Relaxed structures: Fm-3m Pt(111) on Pnma PbBr2(001)

6 cells of Pt(111) on 1 of PbBr2(001), with [1-21] along [010]; the film is strained by −1.8% and −4.0% in the plane and +4.0% along its normal. The learned potential PET-MAD placed the film on the substrate, for up to three pairs of terminations. DFT then relaxed up to 6 Å on each side of the interface, with the rest of the substrate held and the rest of the film rigid, and the same atoms of each slab alone.

The interface (16 Br, 8 Pb and 36 Pt atoms), relaxed in r2SCAN+rVV10:
60
Lattice="4.7317 0 0 0 8.0107 0 0 0 44.8" pbc="T T F"
Br 3.554 7.851 6.558
Br 1.181 2.741 7.203
Pb 1.187 6.066 7.494
Pb 3.544 1.814 8.807
Br 3.555 4.969 8.977
Br 1.183 7.788 9.76
Br 1.183 3.863 11.449
Pb 3.549 5.88 12.132
Br 3.549 1.139 12.253
Br 1.183 6.871 13.752
Pb 1.183 2.13 13.874
Br 3.549 4.148 14.556
Br 3.549 0.142 16.236
Pb 1.183 6.136 16.919
Br 1.183 2.866 17.04
Br 3.549 5.145 18.54
Pb 3.549 1.875 18.661
Br 1.179 7.858 19.311
Br 1.161 3.738 20.95
Pb 3.526 5.679 21.596
Br 3.528 0.767 21.909
Br 1.151 6.41 23.621
Pb 1.157 1.613 23.697
Br 3.516 3.759 23.866
Pt 1.12 0.55 26.305
Pt 3.483 4.547 26.307
Pt 1.117 5.897 26.259
Pt 3.484 7.223 26.336
Pt 3.487 1.85 26.365
Pt 1.121 3.196 26.377
Pt 1.067 4.552 28.712
Pt 3.432 5.843 28.681
Pt 1.065 7.2 28.715
Pt 3.433 0.518 28.756
Pt 1.067 1.865 28.768
Pt 3.432 3.193 28.759
Pt 1.052 0.524 31.104
Pt 3.419 1.858 31.12
Pt 1.05 3.205 31.103
Pt 3.414 4.538 31.096
Pt 1.047 5.87 31.102
Pt 3.414 7.196 31.083
Pt 3.321 0.532 33.493
Pt 0.955 1.867 33.493
Pt 3.321 3.202 33.493
Pt 0.955 4.537 33.493
Pt 3.321 5.873 33.493
Pt 0.955 7.208 33.493
Pt 0.173 0.528 35.841
Pt 2.539 1.863 35.841
Pt 0.173 3.198 35.841
Pt 2.539 4.533 35.841
Pt 0.173 5.868 35.841
Pt 2.539 7.203 35.841
Pt 1.756 0.529 38.233
Pt 4.122 1.864 38.233
Pt 1.756 3.199 38.233
Pt 4.122 4.534 38.233
Pt 1.756 5.869 38.233
Pt 4.122 7.204 38.233

The slab of Pnma PbBr2(001) alone (16 Br and 8 Pb atoms), relaxed in r2SCAN+rVV10:
24
Lattice="4.7317 0 0 0 8.0107 0 0 0 30.72" pbc="T T F"
Br 3.554 7.851 6.52
Br 1.181 2.741 7.165
Pb 1.187 6.066 7.457
Pb 3.544 1.814 8.769
Br 3.555 4.969 8.94
Br 1.183 7.788 9.723
Br 1.183 3.863 11.412
Pb 3.549 5.88 12.094
Br 3.549 1.139 12.216
Br 1.183 6.871 13.715
Pb 1.183 2.13 13.837
Br 3.549 4.148 14.519
Br 3.549 0.142 16.199
Pb 1.183 6.136 16.881
Br 1.183 2.866 17.003
Br 3.549 5.145 18.502
Pb 3.549 1.875 18.624
Br 1.185 7.891 19.264
Br 1.185 3.738 20.993
Br 3.549 0.902 21.773
Pb 3.544 5.765 21.943
Pb 1.178 2.01 23.258
Br 1.185 6.689 23.549
Br 3.549 3.785 24.2

The strained slab of Fm-3m Pt(111) alone (36 Pt atoms), relaxed in r2SCAN+rVV10:
36
Lattice="4.7317 0 0 0 8.0107 0 0 0 25.6" pbc="T T F"
Pt 1.467 0.528 6.887
Pt 3.833 1.863 6.887
Pt 1.467 3.198 6.887
Pt 3.833 4.533 6.887
Pt 1.467 5.868 6.887
Pt 3.833 7.203 6.887
Pt 3.474 0.531 9.282
Pt 1.108 1.867 9.282
Pt 3.474 3.202 9.282
Pt 1.108 4.537 9.282
Pt 3.473 5.872 9.282
Pt 1.108 7.207 9.282
Pt 1.021 0.533 11.64
Pt 3.386 1.868 11.64
Pt 1.021 3.203 11.64
Pt 3.386 4.538 11.64
Pt 1.021 5.873 11.64
Pt 3.386 7.208 11.64
Pt 3.212 0.533 14.02
Pt 0.846 1.868 14.02
Pt 3.212 3.203 14.02
Pt 0.846 4.539 14.02
Pt 3.212 5.874 14.02
Pt 0.846 7.209 14.02
Pt 0.064 0.529 16.368
Pt 2.43 1.864 16.368
Pt 0.064 3.199 16.368
Pt 2.43 4.534 16.368
Pt 0.064 5.869 16.368
Pt 2.43 7.204 16.368
Pt 1.647 0.53 18.761
Pt 4.013 1.865 18.761
Pt 1.647 3.2 18.761
Pt 4.013 4.535 18.761
Pt 1.647 5.87 18.761
Pt 4.013 7.205 18.761
